Relaxed structures from a DFT study of ZrCl4 adsorbed on bare Ir(111)

They can include metastable forms and reference structures, such as a clean host or a free molecule. Learned potentials proposed many of the starting structures, and made any amorphous part.

A slab (Cl4Ir64Zr), relaxed in r2SCAN+rVV10 with the first 32 atoms held:
69
Lattice="10.8437 0 0 -5.4218 9.3909 0 0 0 28" pbc="T T F"
Ir 0 1.565 5
Ir 2.711 1.565 5
Ir 5.422 1.565 5
Ir 8.133 1.565 5
Ir -1.355 3.913 5
Ir 1.355 3.913 5
Ir 4.066 3.913 5
Ir 6.777 3.913 5
Ir -2.711 6.261 5
Ir 0 6.261 5
Ir 2.711 6.261 5
Ir 5.422 6.261 5
Ir -4.066 8.608 5
Ir -1.355 8.608 5
Ir 1.355 8.608 5
Ir 4.066 8.608 5
Ir 1.355 0.783 7.213
Ir 4.066 0.783 7.213
Ir 6.777 0.783 7.213
Ir 9.488 0.783 7.213
Ir 0 3.13 7.213
Ir 2.711 3.13 7.213
Ir 5.422 3.13 7.213
Ir 8.133 3.13 7.213
Ir -1.355 5.478 7.213
Ir 1.355 5.478 7.213
Ir 4.066 5.478 7.213
Ir 6.777 5.478 7.213
Ir -2.711 7.826 7.213
Ir 0 7.826 7.213
Ir 2.711 7.826 7.213
Ir 5.422 7.826 7.213
Ir 0.01 0.008 9.402
Ir -1.336 2.336 9.405
Ir 1.361 2.327 9.445
Ir 4.067 2.338 9.392
Ir 6.782 2.341 9.381
Ir -2.701 4.699 9.383
Ir 0.008 4.69 9.383
Ir 2.716 4.689 9.378
Ir 5.428 4.699 9.384
Ir -4.052 7.036 9.362
Ir 1.357 7.044 9.383
Ir 4.075 7.044 9.38
Ir -1.352 7.054 9.402
Ir -0.017 9.382 9.415
Ir 2.722 9.386 9.389
Ir 2.718 0.003 9.451
Ir 5.459 1.581 11.546
Ir 4.086 3.944 11.541
Ir 1.352 3.957 11.549
Ir -2.727 6.236 11.547
Ir 0.021 6.247 11.548
Ir -0.029 1.578 11.649
Ir 8.111 1.57 11.551
Ir -1.36 3.935 11.554
Ir 6.783 3.914 11.558
Ir 2.715 6.263 11.557
Ir 5.426 6.258 11.557
Ir -4.101 8.555 11.598
Ir 1.377 8.606 11.556
Ir 4.049 8.585 11.552
Ir 2.743 1.627 11.656
Ir -1.321 8.588 11.659
Zr -3.659 9.279 13.975
Cl -0.24 1.451 14.088
Cl 3.015 2.067 14.053
Cl -1.304 8.336 14.096
Cl 6.297 7.754 15.535

A slab (Cl4Ir64Zr), relaxed in rev-vdW-DF2 with the first 32 atoms held:
69
Lattice="10.9141 0 0 -5.4571 9.4519 0 0 0 28.182" pbc="T T F"
Ir 0 1.575 5.033
Ir 2.729 1.575 5.033
Ir 5.457 1.575 5.033
Ir 8.186 1.575 5.033
Ir -1.364 3.938 5.033
Ir 1.364 3.938 5.033
Ir 4.092 3.938 5.033
Ir 6.821 3.938 5.033
Ir -2.729 6.302 5.033
Ir 0 6.302 5.033
Ir 2.729 6.302 5.033
Ir 5.457 6.302 5.033
Ir -4.092 8.664 5.033
Ir -1.364 8.664 5.033
Ir 1.364 8.664 5.033
Ir 4.092 8.664 5.033
Ir 1.364 0.788 7.26
Ir 4.092 0.788 7.26
Ir 6.821 0.788 7.26
Ir 9.55 0.788 7.26
Ir 0 3.15 7.26
Ir 2.729 3.15 7.26
Ir 5.457 3.15 7.26
Ir 8.186 3.15 7.26
Ir -1.364 5.514 7.26
Ir 1.364 5.514 7.26
Ir 4.092 5.514 7.26
Ir 6.821 5.514 7.26
Ir -2.729 7.877 7.26
Ir 0 7.877 7.26
Ir 2.729 7.877 7.26
Ir 5.457 7.877 7.26
Ir 6.826 2.357 9.441
Ir -2.719 4.729 9.444
Ir 0.007 4.721 9.444
Ir 2.733 4.721 9.439
Ir 5.463 4.728 9.445
Ir -4.079 7.081 9.423
Ir 1.366 7.09 9.444
Ir 4.101 7.09 9.441
Ir 2.738 9.447 9.449
Ir 0.009 0.009 9.463
Ir 2.735 0.004 9.511
Ir 1.369 2.343 9.505
Ir -1.345 2.351 9.467
Ir 4.093 2.354 9.453
Ir -1.362 7.1 9.464
Ir -0.018 9.443 9.476
Ir 5.494 1.591 11.621
Ir 8.163 1.579 11.627
Ir 6.826 3.94 11.634
Ir -1.37 3.96 11.63
Ir 1.361 3.983 11.624
Ir 4.112 3.97 11.616
Ir -2.745 6.277 11.623
Ir 0.02 6.287 11.625
Ir 2.732 6.304 11.633
Ir 5.46 6.298 11.632
Ir 4.075 8.642 11.628
Ir 1.385 8.662 11.631
Ir -0.028 1.588 11.723
Ir 2.759 1.636 11.728
Ir -4.128 8.611 11.671
Ir -1.331 8.645 11.732
Cl 3.036 2.081 14.14
Zr -3.674 9.356 14.059
Cl -0.228 1.462 14.174
Cl -1.321 8.401 14.183
Cl 6.362 7.854 15.65

A slab (Cl4Ir64Zr), relaxed in vdW-DF2 with the first 32 atoms held:
69
Lattice="11.2731 0 0 -5.6365 9.7628 0 0 0 29.1088" pbc="T T F"
Ir 0 1.627 5.198
Ir 2.818 1.627 5.198
Ir 5.637 1.627 5.198
Ir 8.455 1.627 5.198
Ir -1.409 4.068 5.198
Ir 1.409 4.068 5.198
Ir 4.227 4.068 5.198
Ir 7.045 4.068 5.198
Ir -2.818 6.509 5.198
Ir 0 6.509 5.198
Ir 2.818 6.509 5.198
Ir 5.637 6.509 5.198
Ir -4.227 8.949 5.198
Ir -1.409 8.949 5.198
Ir 1.409 8.949 5.198
Ir 4.227 8.949 5.198
Ir 1.409 0.814 7.499
Ir 4.227 0.814 7.499
Ir 7.045 0.814 7.499
Ir 9.864 0.814 7.499
Ir 0 3.254 7.499
Ir 2.818 3.254 7.499
Ir 5.637 3.254 7.499
Ir 8.455 3.254 7.499
Ir -1.409 5.695 7.499
Ir 1.409 5.695 7.499
Ir 4.227 5.695 7.499
Ir 7.045 5.695 7.499
Ir -2.818 8.136 7.499
Ir 0 8.136 7.499
Ir 2.818 8.136 7.499
Ir 5.637 8.136 7.499
Ir 7.047 2.436 9.743
Ir -2.812 4.889 9.747
Ir 0.004 4.877 9.746
Ir 2.82 4.877 9.742
Ir 5.64 4.888 9.749
Ir -4.216 7.321 9.728
Ir 1.407 7.326 9.748
Ir 4.235 7.326 9.744
Ir 0.01 0.008 9.771
Ir 2.816 0.004 9.83
Ir -1.391 2.428 9.775
Ir 1.409 2.415 9.821
Ir 4.22 2.431 9.762
Ir -1.412 7.337 9.77
Ir -0.028 9.752 9.788
Ir 2.827 9.759 9.753
Ir 5.675 1.648 11.998
Ir 8.422 1.635 12.003
Ir -1.419 4.097 12.007
Ir 1.403 4.12 12.001
Ir 4.249 4.106 11.993
Ir 7.048 4.071 12.012
Ir -2.844 6.483 11.997
Ir 0.02 6.49 12.001
Ir 2.82 6.512 12.011
Ir 5.637 6.511 12.012
Ir 1.434 8.949 12.009
Ir 4.207 8.92 12.003
Ir -0.043 1.648 12.103
Ir 2.852 1.706 12.11
Ir -4.266 8.893 12.108
Ir -1.365 8.924 12.112
Zr -3.832 9.637 14.562
Cl -0.249 1.447 14.677
Cl 3.083 2.088 14.681
Cl -1.442 8.649 14.684
Cl 6.539 8.085 16.145
